Relaxed structures from a DFT study of Co substituting for Ir at the Σ5 (310)[001] symmetric tilt grain boundary in CsCl-type IrAl

They can include metastable forms and reference structures, such as a clean host or a free molecule. Learned potentials proposed many of the starting structures, and made any amorphous part.

A periodic cell (Al78CoIr77, net moment 1.3 μB), relaxed in r2SCAN with the first 24 atoms held:
156
Lattice="8.9808 0 0 0 9.4666 0 0 0 25.6128" pbc="T T T"
Al 1.497 4.186 0
Al 4.49 4.186 0
Al 7.484 4.186 0
Ir 0 9.082 0
Ir 2.994 9.082 0
Ir 5.987 9.082 0
Al 1.497 1.358 1.299
Al 4.49 1.358 1.299
Al 7.484 1.358 1.299
Ir 0 6.044 1.29
Ir 2.994 6.044 1.29
Ir 5.987 6.044 1.29
Al 1.497 7.976 1.957
Al 4.49 7.976 1.957
Al 7.484 7.976 1.957
Al 1.497 7.976 23.656
Al 4.49 7.976 23.656
Al 7.484 7.976 23.656
Al 1.497 1.358 24.313
Al 4.49 1.358 24.313
Al 7.484 1.358 24.313
Ir 0 6.044 24.323
Ir 2.994 6.044 24.323
Ir 5.987 6.044 24.323
Ir 0.001 3.263 2.096
Ir 2.994 3.263 2.094
Ir 5.988 3.263 2.094
Ir 0 0.396 3.086
Ir 2.994 0.397 3.086
Ir 5.988 0.397 3.086
Al 1.497 5.182 3.09
Al 4.491 5.182 3.09
Al 7.484 5.182 3.09
Al 1.497 2.364 4.001
Al 4.491 2.364 4.001
Al 7.485 2.364 4.001
Ir 0 7.094 4.056
Ir 2.994 7.094 4.055
Ir 5.987 7.094 4.055
Ir 0 4.248 5.002
Ir 2.994 4.247 5.001
Ir 5.987 4.247 5.001
Al 1.497 8.962 4.99
Al 4.491 8.962 4.991
Al 7.484 8.962 4.99
Ir 0 1.417 5.914
Ir 2.993 1.415 5.91
Ir 5.989 1.415 5.91
Al 1.498 6.163 5.925
Al 4.491 6.162 5.928
Al 7.483 6.163 5.925
Al 1.496 3.314 6.902
Al 4.491 3.313 6.901
Al 7.486 3.314 6.902
Ir 0.001 8.065 6.912
Ir 2.994 8.064 6.912
Ir 5.988 8.065 6.912
Al 1.496 0.52 7.83
Al 4.491 0.519 7.831
Al 7.486 0.52 7.83
Ir 0.001 5.229 7.819
Ir 2.992 5.227 7.824
Ir 5.99 5.227 7.824
Ir 0.001 2.394 8.802
Ir 2.991 2.383 8.766
Ir 5.992 2.383 8.766
Al 1.497 7.115 8.816
Al 4.491 7.111 8.818
Al 7.485 7.115 8.816
Al 4.491 4.286 9.733
Ir 0.001 9.092 9.732
Ir 2.993 9.08 9.732
Ir 5.989 9.08 9.732
Al 1.473 4.29 9.751
Al 7.509 4.29 9.751
Ir -0.001 6.193 10.707
Ir 2.993 6.205 10.721
Ir 5.988 6.204 10.721
Al 1.471 1.512 10.873
Al 4.492 1.498 10.855
Al 7.513 1.512 10.872
Co 0.001 3.447 11.538
Ir 2.97 3.42 11.513
Ir 6.013 3.419 11.512
Al 1.496 8.107 11.503
Al 4.492 8.112 11.506
Al 7.487 8.107 11.503
Ir 0.003 0.35 12.809
Ir 2.995 0.389 12.803
Ir 5.991 0.389 12.803
Al 1.468 5.267 12.784
Al 4.493 5.277 12.806
Al 7.517 5.266 12.784
Ir 0.002 3.423 14.026
Ir 2.989 3.421 14.083
Ir 5.994 3.421 14.082
Al 1.509 8.101 14.102
Al 4.492 8.109 14.103
Al 7.475 8.101 14.102
Al 1.485 1.489 14.744
Al 7.499 1.489 14.744
Al 4.492 1.495 14.755
Ir 0.001 6.205 14.888
Ir 2.996 6.2 14.891
Ir 5.987 6.2 14.891
Al 1.484 4.282 15.867
Al 4.492 4.282 15.883
Al 7.499 4.282 15.867
Ir 0.002 9.066 15.877
Ir 2.995 9.074 15.881
Ir 5.989 9.074 15.881
Ir 0.001 2.369 16.839
Ir 2.992 2.375 16.846
Ir 5.992 2.375 16.846
Al 1.498 7.102 16.795
Al 4.492 7.102 16.794
Al 7.486 7.102 16.795
Al 1.498 0.506 17.783
Al 4.492 0.511 17.784
Al 7.486 0.506 17.783
Ir 0.001 5.217 17.789
Ir 2.993 5.219 17.79
Ir 5.991 5.22 17.79
Al 1.498 3.306 18.714
Al 4.491 3.306 18.714
Al 7.485 3.306 18.714
Ir 0.001 8.054 18.703
Ir 2.995 8.056 18.701
Ir 5.988 8.056 18.701
Ir 0.001 1.408 19.703
Ir 2.994 1.408 19.703
Ir 5.989 1.408 19.703
Al 1.498 6.156 19.688
Al 4.491 6.155 19.686
Al 7.485 6.156 19.688
Ir 0 4.241 20.612
Ir 2.994 4.241 20.613
Ir 5.987 4.241 20.613
Al 1.497 8.955 20.622
Al 4.491 8.956 20.622
Al 7.484 8.955 20.622
Al 1.498 2.36 21.612
Al 4.491 2.36 21.612
Al 7.485 2.36 21.612
Ir 0 7.088 21.558
Ir 2.994 7.088 21.557
Ir 5.987 7.088 21.557
Ir 0 0.392 22.527
Ir 2.994 0.392 22.527
Ir 5.987 0.392 22.527
Al 1.497 5.179 22.524
Al 4.491 5.179 22.524
Al 7.484 5.179 22.524
Ir 0.001 3.261 23.518
Ir 2.994 3.261 23.518
Ir 5.988 3.261 23.518

A periodic cell (Al78CoIr77, net moment 1.4 μB), relaxed in r2SCAN with the first 24 atoms held:
156
Lattice="8.9808 0 0 0 9.4666 0 0 0 25.6128" pbc="T T T"
Al 1.497 4.186 0
Al 4.49 4.186 0
Al 7.484 4.186 0
Ir 0 9.082 0
Ir 2.994 9.082 0
Ir 5.987 9.082 0
Al 1.497 1.358 1.299
Al 4.49 1.358 1.299
Al 7.484 1.358 1.299
Ir 0 6.044 1.29
Ir 2.994 6.044 1.29
Ir 5.987 6.044 1.29
Al 1.497 7.976 1.957
Al 4.49 7.976 1.957
Al 7.484 7.976 1.957
Al 1.497 7.976 23.656
Al 4.49 7.976 23.656
Al 7.484 7.976 23.656
Al 1.497 1.358 24.313
Al 4.49 1.358 24.313
Al 7.484 1.358 24.313
Ir 0 6.044 24.323
Ir 2.994 6.044 24.323
Ir 5.987 6.044 24.323
Ir 0.001 3.264 2.094
Ir 2.995 3.263 2.095
Ir 5.988 3.263 2.094
Ir 0 0.4 3.083
Ir 2.994 0.396 3.083
Ir 5.987 0.396 3.083
Al 1.497 5.182 3.089
Al 4.491 5.181 3.09
Al 7.484 5.182 3.089
Al 1.498 2.362 4.003
Al 4.491 2.36 4.006
Al 7.485 2.362 4.003
Ir 0 7.093 4.038
Ir 2.996 7.094 4.049
Ir 5.985 7.094 4.05
Ir 0 4.247 4.997
Ir 2.994 4.247 4.998
Ir 5.988 4.247 4.998
Al 1.496 8.959 4.988
Al 4.491 8.962 4.993
Al 7.486 8.959 4.988
Ir 0 1.415 5.907
Ir 2.99 1.411 5.91
Ir 5.991 1.411 5.91
Al 1.496 6.166 5.917
Al 4.491 6.165 5.925
Al 7.486 6.166 5.917
Al 1.496 3.313 6.897
Al 4.491 3.314 6.898
Al 7.487 3.313 6.897
Ir 0.001 8.06 6.893
Ir 2.994 8.06 6.903
Ir 5.988 8.06 6.903
Al 4.491 0.509 7.829
Ir 0.001 5.236 7.812
Ir 2.991 5.233 7.82
Ir 5.992 5.233 7.82
Al 1.47 0.491 7.853
Al 7.513 0.491 7.853
Ir 0.001 2.37 8.76
Ir 2.992 2.377 8.757
Ir 5.99 2.377 8.757
Al 1.469 7.144 8.82
Al 4.491 7.113 8.818
Al 7.513 7.144 8.82
Al 1.494 4.292 9.722
Al 4.492 4.297 9.729
Al 7.489 4.292 9.722
Co 0.001 9.075 9.683
Ir 2.982 9.072 9.726
Ir 6.001 9.072 9.726
Ir 0.001 6.201 10.721
Ir 2.987 6.214 10.723
Ir 5.996 6.214 10.723
Al 1.479 1.462 10.817
Al 4.492 1.486 10.839
Al 7.505 1.462 10.817
Ir 0.001 3.398 11.512
Ir 2.988 3.414 11.514
Ir 5.995 3.414 11.514
Al 4.492 8.126 11.5
Al 1.433 8.158 11.46
Al 7.551 8.158 11.46
Ir 0.003 0.422 12.824
Ir 2.995 0.41 12.812
Ir 5.991 0.41 12.812
Al 1.492 5.272 12.796
Al 4.493 5.275 12.789
Al 7.493 5.272 12.796
Ir 0.001 3.422 14.094
Ir 2.994 3.427 14.091
Ir 5.988 3.427 14.091
Al 1.496 8.121 14.083
Al 4.491 8.12 14.096
Al 7.486 8.121 14.083
Al 1.5 1.494 14.768
Al 4.492 1.493 14.758
Al 7.483 1.494 14.769
Ir 0 6.214 14.884
Ir 2.993 6.211 14.888
Ir 5.987 6.211 14.888
Al 1.497 4.296 15.885
Al 4.491 4.295 15.886
Al 7.486 4.296 15.885
Ir 0.001 9.073 15.89
Ir 2.994 9.074 15.884
Ir 5.989 9.074 15.884
Al 1.496 7.109 16.793
Al 4.491 7.107 16.793
Al 7.486 7.109 16.793
Ir 0.001 2.383 16.856
Ir 2.994 2.381 16.853
Ir 5.988 2.381 16.853
Al 1.496 0.512 17.787
Al 4.491 0.512 17.785
Al 7.486 0.512 17.787
Ir 0.001 5.227 17.796
Ir 2.994 5.227 17.796
Ir 5.989 5.227 17.796
Al 1.498 3.312 18.721
Al 4.491 3.312 18.72
Al 7.484 3.312 18.721
Ir 0 8.059 18.707
Ir 2.994 8.06 18.703
Ir 5.987 8.06 18.703
Ir 0 1.412 19.707
Ir 2.994 1.411 19.707
Ir 5.987 1.411 19.707
Al 1.497 6.161 19.692
Al 4.491 6.161 19.692
Al 7.485 6.161 19.692
Ir 0 4.245 20.616
Ir 2.993 4.245 20.616
Ir 5.987 4.245 20.616
Al 1.497 8.959 20.624
Al 4.49 8.959 20.623
Al 7.484 8.959 20.624
Al 1.497 2.362 21.615
Al 4.491 2.362 21.615
Al 7.484 2.362 21.615
Ir 0 7.092 21.561
Ir 2.994 7.092 21.56
Ir 5.987 7.092 21.56
Ir 0 0.395 22.528
Ir 2.994 0.393 22.529
Ir 5.987 0.393 22.529
Al 1.497 5.181 22.526
Al 4.491 5.18 22.525
Al 7.485 5.181 22.526
Ir 0.001 3.262 23.52
Ir 2.994 3.262 23.52
Ir 5.988 3.262 23.52

A periodic cell (Al78CoIr77, net moment 1.1 μB), relaxed in r2SCAN with the first 24 atoms held:
156
Lattice="8.9808 0 0 0 9.4666 0 0 0 25.6128" pbc="T T T"
Al 1.497 4.186 0
Al 4.49 4.186 0
Al 7.484 4.186 0
Ir 0 9.082 0
Ir 2.994 9.082 0
Ir 5.987 9.082 0
Al 1.497 1.358 1.299
Al 4.49 1.358 1.299
Al 7.484 1.358 1.299
Ir 0 6.044 1.29
Ir 2.994 6.044 1.29
Ir 5.987 6.044 1.29
Al 1.497 7.976 1.957
Al 4.49 7.976 1.957
Al 7.484 7.976 1.957
Al 1.497 7.976 23.656
Al 4.49 7.976 23.656
Al 7.484 7.976 23.656
Al 1.497 1.358 24.313
Al 4.49 1.358 24.313
Al 7.484 1.358 24.313
Ir 0 6.044 24.323
Ir 2.994 6.044 24.323
Ir 5.987 6.044 24.323
Ir 0.001 3.265 2.096
Ir 2.995 3.264 2.095
Ir 5.989 3.264 2.095
Ir 0 0.397 3.085
Ir 2.994 0.397 3.085
Ir 5.987 0.397 3.085
Al 1.498 5.184 3.089
Al 4.491 5.183 3.089
Al 7.484 5.184 3.089
Al 1.498 2.364 4
Al 4.491 2.364 4.001
Al 7.484 2.364 4
Ir 0 7.097 4.053
Ir 2.994 7.095 4.054
Ir 5.987 7.095 4.054
Ir 5.987 4.25 5
Ir 0.001 4.25 4.999
Ir 2.994 4.25 4.999
Al 1.498 8.963 4.991
Al 4.491 8.962 4.994
Al 7.484 8.963 4.991
Ir 0 1.418 5.906
Ir 2.994 1.416 5.907
Ir 5.988 1.416 5.907
Al 1.497 6.167 5.923
Al 4.491 6.167 5.925
Al 7.485 6.167 5.923
Al 1.497 3.318 6.896
Al 4.491 3.315 6.898
Al 7.486 3.318 6.896
Ir 0.001 8.069 6.908
Ir 2.992 8.064 6.914
Ir 5.991 8.064 6.914
Al 1.496 0.519 7.828
Al 4.491 0.517 7.831
Al 7.487 0.519 7.828
Ir 0.001 5.244 7.826
Ir 2.995 5.231 7.819
Ir 5.988 5.231 7.819
Ir 0.001 2.392 8.758
Ir 2.991 2.384 8.761
Ir 5.992 2.384 8.761
Al 1.474 7.103 8.835
Al 4.491 7.109 8.817
Al 7.508 7.103 8.835
Al 1.477 4.32 9.732
Al 4.491 4.291 9.722
Al 7.505 4.32 9.732
Ir 0.001 9.079 9.729
Ir 2.993 9.073 9.731
Ir 5.989 9.073 9.731
Co 0.001 6.18 10.676
Ir 2.975 6.202 10.712
Ir 6.006 6.202 10.713
Al 4.492 1.488 10.849
Al 1.494 1.488 10.852
Al 7.49 1.488 10.852
Ir 0.001 3.435 11.51
Ir 2.99 3.422 11.51
Ir 5.992 3.422 11.51
Al 1.48 8.069 11.484
Al 4.492 8.096 11.505
Al 7.504 8.069 11.484
Ir 0.003 0.33 12.797
Ir 2.996 0.38 12.796
Ir 5.991 0.38 12.796
Al 1.514 5.265 12.788
Al 4.493 5.271 12.799
Al 7.471 5.265 12.788
Ir 0.001 3.414 14.088
Ir 2.997 3.414 14.093
Ir 5.986 3.413 14.093
Al 1.513 8.085 14.084
Al 4.492 8.096 14.096
Al 7.471 8.086 14.084
Al 1.492 1.477 14.743
Al 7.492 1.477 14.743
Al 4.492 1.478 14.751
Ir 0.001 6.188 14.866
Ir 3 6.191 14.903
Ir 5.982 6.19 14.902
Al 1.499 4.277 15.884
Al 4.492 4.274 15.894
Al 7.484 4.277 15.884
Ir 0.002 9.057 15.866
Ir 2.994 9.064 15.877
Ir 5.989 9.064 15.877
Ir 0.001 2.366 16.846
Ir 2.994 2.365 16.85
Ir 5.989 2.365 16.85
Al 1.496 7.097 16.789
Al 4.491 7.099 16.799
Al 7.487 7.097 16.789
Al 1.495 0.499 17.78
Al 4.492 0.501 17.783
Al 7.488 0.499 17.78
Ir 0.001 5.218 17.786
Ir 2.994 5.215 17.797
Ir 5.99 5.215 17.797
Al 1.498 3.3 18.716
Al 4.491 3.3 18.718
Al 7.485 3.3 18.716
Ir 0.001 8.05 18.699
Ir 2.994 8.051 18.701
Ir 5.989 8.051 18.701
Ir 0.001 1.403 19.702
Ir 2.994 1.402 19.703
Ir 5.989 1.402 19.704
Al 1.497 6.153 19.69
Al 4.491 6.153 19.691
Al 7.485 6.153 19.69
Ir 0 4.239 20.61
Ir 2.993 4.238 20.615
Ir 5.987 4.238 20.615
Al 1.497 8.952 20.622
Al 4.491 8.953 20.622
Al 7.485 8.953 20.622
Al 1.497 2.357 21.612
Al 4.491 2.356 21.612
Al 7.484 2.357 21.612
Ir 0 7.086 21.558
Ir 2.994 7.086 21.558
Ir 5.988 7.086 21.558
Ir 0 0.391 22.527
Ir 2.994 0.39 22.527
Ir 5.987 0.39 22.527
Al 1.497 5.177 22.525
Al 4.491 5.177 22.525
Al 7.484 5.177 22.525
Ir 0.001 3.26 23.517
Ir 2.994 3.26 23.518
Ir 5.988 3.26 23.518

A periodic cell (Al78CoIr77, net moment 1.2 μB), relaxed in r2SCAN with the first 24 atoms held:
156
Lattice="8.9808 0 0 0 9.4666 0 0 0 25.6128" pbc="T T T"
Al 1.497 4.186 0
Al 4.49 4.186 0
Al 7.484 4.186 0
Ir 0 9.082 0
Ir 2.994 9.082 0
Ir 5.987 9.082 0
Al 1.497 1.358 1.299
Al 4.49 1.358 1.299
Al 7.484 1.358 1.299
Ir 0 6.044 1.29
Ir 2.994 6.044 1.29
Ir 5.987 6.044 1.29
Al 1.497 7.976 1.957
Al 4.49 7.976 1.957
Al 7.484 7.976 1.957
Al 1.497 7.976 23.656
Al 4.49 7.976 23.656
Al 7.484 7.976 23.656
Al 1.497 1.358 24.313
Al 4.49 1.358 24.313
Al 7.484 1.358 24.313
Ir 0 6.044 24.323
Ir 2.994 6.044 24.323
Ir 5.987 6.044 24.323
Ir 0.001 3.263 2.091
Ir 2.995 3.263 2.092
Ir 5.988 3.263 2.091
Ir 0 0.396 3.081
Ir 2.994 0.395 3.081
Ir 5.987 0.395 3.08
Al 1.497 5.181 3.086
Al 4.491 5.18 3.087
Al 7.485 5.181 3.086
Al 1.497 2.362 3.996
Al 4.491 2.362 3.996
Al 7.485 2.362 3.996
Ir 0 7.091 4.044
Ir 2.995 7.091 4.049
Ir 5.987 7.091 4.049
Ir 0.001 4.245 4.994
Ir 2.994 4.245 4.994
Ir 5.987 4.245 4.994
Al 1.496 8.957 4.984
Al 4.491 8.958 4.986
Al 7.485 8.957 4.984
Ir 0 1.413 5.899
Ir 2.994 1.411 5.901
Ir 5.987 1.411 5.901
Al 1.497 6.161 5.917
Al 4.491 6.16 5.919
Al 7.485 6.161 5.917
Al 1.498 3.311 6.891
Al 4.491 3.309 6.894
Al 7.484 3.311 6.891
Ir 0.001 8.054 6.89
Ir 2.996 8.058 6.902
Ir 5.987 8.058 6.902
Al 1.497 0.51 7.817
Al 4.491 0.512 7.823
Al 7.486 0.51 7.817
Ir 0.001 5.226 7.814
Ir 2.994 5.226 7.814
Ir 5.989 5.226 7.814
Ir 0.001 2.384 8.749
Ir 2.993 2.378 8.757
Ir 5.99 2.378 8.757
Al 1.493 7.111 8.813
Al 4.491 7.107 8.816
Al 7.489 7.111 8.813
Al 1.494 4.294 9.728
Al 4.492 4.293 9.73
Al 7.489 4.294 9.728
Ir 0.001 9.079 9.706
Ir 2.995 9.07 9.718
Ir 5.988 9.07 9.718
Ir 0.001 6.219 10.729
Ir 2.992 6.209 10.722
Ir 5.99 6.209 10.722
Al 4.492 1.488 10.85
Al 1.485 1.476 10.853
Al 7.499 1.476 10.853
Ir 0.001 3.409 11.515
Ir 2.99 3.416 11.517
Ir 5.993 3.416 11.517
Al 1.478 8.144 11.517
Al 4.492 8.122 11.51
Al 7.506 8.144 11.517
Co 0.003 0.441 12.805
Ir 2.973 0.401 12.805
Ir 6.013 0.401 12.806
Al 1.495 5.276 12.807
Al 4.493 5.269 12.807
Al 7.489 5.276 12.807
Ir 0.001 3.414 14.1
Ir 2.99 3.421 14.098
Ir 5.993 3.421 14.098
Al 1.478 8.147 14.097
Al 4.491 8.125 14.105
Al 7.506 8.147 14.098
Al 1.485 1.479 14.758
Al 4.492 1.491 14.761
Al 7.499 1.479 14.758
Ir 0 6.224 14.885
Ir 2.991 6.214 14.893
Ir 5.99 6.214 14.892
Al 1.494 4.298 15.887
Al 4.491 4.297 15.885
Al 7.488 4.298 15.888
Ir 0.001 9.084 15.908
Ir 2.995 9.075 15.896
Ir 5.988 9.075 15.896
Al 1.493 7.114 16.8
Al 4.491 7.109 16.797
Al 7.489 7.114 16.8
Ir 0.001 2.388 16.865
Ir 2.993 2.381 16.857
Ir 5.99 2.381 16.857
Al 1.497 0.513 17.797
Al 4.491 0.515 17.791
Al 7.486 0.513 17.797
Ir 0.001 5.229 17.8
Ir 2.994 5.229 17.8
Ir 5.989 5.229 17.8
Al 1.498 3.313 18.722
Al 4.491 3.312 18.719
Al 7.484 3.313 18.722
Ir 0.001 8.057 18.723
Ir 2.995 8.06 18.712
Ir 5.987 8.06 18.711
Ir 0 1.414 19.714
Ir 2.994 1.412 19.713
Ir 5.987 1.413 19.713
Al 1.497 6.162 19.696
Al 4.491 6.161 19.694
Al 7.485 6.162 19.696
Ir 0 4.246 20.619
Ir 2.994 4.246 20.619
Ir 5.987 4.246 20.619
Al 1.496 8.959 20.628
Al 4.491 8.959 20.626
Al 7.485 8.958 20.629
Al 1.497 2.364 21.617
Al 4.491 2.364 21.617
Al 7.484 2.363 21.617
Ir 0 7.092 21.569
Ir 2.995 7.092 21.564
Ir 5.987 7.092 21.564
Ir 0 0.395 22.532
Ir 2.994 0.394 22.532
Ir 5.987 0.394 22.532
Al 1.497 5.181 22.527
Al 4.491 5.18 22.526
Al 7.485 5.181 22.527
Ir 0.001 3.262 23.522
Ir 2.994 3.262 23.521
Ir 5.988 3.262 23.522

A slab (Al78CoIr77, net moment 0.6 μB), relaxed in r2SCAN with the first 24 atoms held:
156
Lattice="8.9808 0 0 0 9.4666 0 0 0 38.58" pbc="T T F"
Al 1.499 7.913 16.852
Al 4.492 7.913 16.852
Al 7.486 7.913 16.852
Al 1.499 1.309 17.515
Al 4.492 1.309 17.515
Al 7.486 1.309 17.515
Ir 0.002 5.98 17.542
Ir 2.995 5.98 17.542
Ir 5.989 5.98 17.542
Al 1.499 4.112 18.808
Al 4.492 4.112 18.808
Al 7.486 4.112 18.808
Ir 0.002 9.014 18.815
Ir 2.995 9.014 18.815
Ir 5.989 9.014 18.815
Al 1.499 1.297 20.113
Al 4.492 1.297 20.113
Al 7.486 1.297 20.113
Ir 0.002 5.979 20.097
Ir 2.995 5.979 20.097
Ir 5.989 5.979 20.097
Al 1.499 7.908 20.777
Al 4.492 7.908 20.777
Al 7.486 7.908 20.777
Al 1.501 5.065 6.49
Al 4.495 5.065 6.49
Al 7.488 5.065 6.49
Ir 0.005 3.241 7.345
Ir 2.999 3.241 7.345
Ir 5.993 3.241 7.345
Al 1.5 1.296 8.037
Al 4.494 1.296 8.037
Al 7.488 1.296 8.037
Ir 0.003 6.147 8.191
Ir 2.997 6.146 8.191
Ir 5.991 6.147 8.191
Al 1.5 4.26 9.109
Al 4.494 4.26 9.109
Al 7.488 4.26 9.109
Ir 0.002 8.995 9.115
Ir 2.995 8.995 9.115
Ir 5.989 8.995 9.115
Al 1.5 7.113 9.977
Al 4.493 7.113 9.977
Al 7.487 7.113 9.977
Ir 0.004 2.336 10.098
Ir 2.997 2.336 10.098
Ir 5.991 2.336 10.098
Al 1.5 0.414 10.931
Al 4.493 0.414 10.931
Al 7.487 0.414 10.931
Ir 0.003 5.187 11.027
Ir 2.997 5.186 11.027
Ir 5.99 5.186 11.027
Al 1.5 3.263 11.929
Al 4.493 3.263 11.929
Al 7.487 3.263 11.929
Ir 0.003 7.99 11.964
Ir 2.996 7.99 11.964
Ir 5.99 7.99 11.964
Ir 0.003 1.346 12.907
Ir 2.996 1.346 12.907
Ir 5.99 1.346 12.907
Al 1.499 6.108 12.904
Al 4.493 6.108 12.904
Al 7.487 6.108 12.904
Ir 0.003 4.191 13.833
Ir 2.996 4.191 13.833
Ir 5.99 4.191 13.834
Al 1.499 8.906 13.83
Al 4.493 8.906 13.83
Al 7.486 8.906 13.83
Al 1.499 2.299 14.8
Al 4.493 2.299 14.801
Al 7.487 2.299 14.801
Ir 0.002 7.036 14.795
Ir 2.996 7.036 14.795
Ir 5.989 7.036 14.795
Ir 0.002 0.339 15.743
Ir 2.996 0.339 15.743
Ir 5.989 0.338 15.744
Al 1.499 5.124 15.733
Al 4.493 5.124 15.734
Al 7.486 5.124 15.734
Ir 0.003 3.208 16.715
Ir 2.996 3.208 16.715
Ir 5.99 3.208 16.715
Ir 0.002 3.204 20.905
Ir 2.996 3.203 20.905
Ir 5.989 3.203 20.905
Ir 0.002 0.333 21.892
Ir 2.995 0.332 21.89
Ir 5.989 0.332 21.89
Al 1.5 5.121 21.896
Al 4.492 5.122 21.896
Al 7.485 5.121 21.896
Al 1.499 2.296 22.813
Al 4.492 2.295 22.816
Al 7.486 2.296 22.813
Ir 0.002 7.031 22.849
Ir 2.996 7.032 22.852
Ir 5.989 7.032 22.852
Ir 0.002 4.185 23.788
Ir 2.996 4.185 23.789
Ir 5.989 4.185 23.789
Al 1.498 8.892 23.808
Al 4.492 8.893 23.81
Al 7.487 8.892 23.808
Ir 0.002 1.347 24.712
Ir 2.992 1.345 24.711
Ir 5.992 1.346 24.711
Al 1.498 6.102 24.731
Al 4.493 6.102 24.735
Al 7.486 6.102 24.731
Al 1.499 3.263 25.681
Al 4.492 3.263 25.683
Al 7.486 3.263 25.681
Ir 0.002 7.99 25.714
Ir 2.992 7.984 25.702
Ir 5.992 7.984 25.701
Al 4.493 0.419 26.647
Ir 0.002 5.157 26.598
Ir 2.992 5.155 26.602
Ir 5.993 5.155 26.603
Al 1.473 0.407 26.676
Al 7.513 0.407 26.676
Ir 0.002 2.33 27.531
Ir 2.994 2.334 27.529
Ir 5.992 2.334 27.529
Al 4.493 7.042 27.65
Al 1.474 7.07 27.663
Al 7.511 7.07 27.664
Co 0.002 8.964 28.498
Ir 2.981 8.964 28.484
Ir 6.005 8.963 28.483
Al 1.498 4.284 28.578
Al 4.492 4.284 28.58
Al 7.486 4.284 28.578
Al 1.482 1.386 29.443
Al 7.503 1.387 29.443
Al 4.493 1.407 29.454
Ir 0.002 6.168 29.462
Ir 2.991 6.162 29.457
Ir 5.992 6.161 29.457
Ir 0.002 3.287 30.345
Ir 2.995 3.293 30.346
Ir 5.99 3.293 30.346
Al 1.488 7.926 30.518
Al 4.493 7.913 30.546
Al 7.497 7.925 30.519
Ir 0.002 0.385 31.21
Ir 2.993 0.398 31.224
Ir 5.994 0.398 31.223
Al 1.501 2.231 32.054
Al 4.493 2.226 32.063
Al 7.484 2.231 32.054
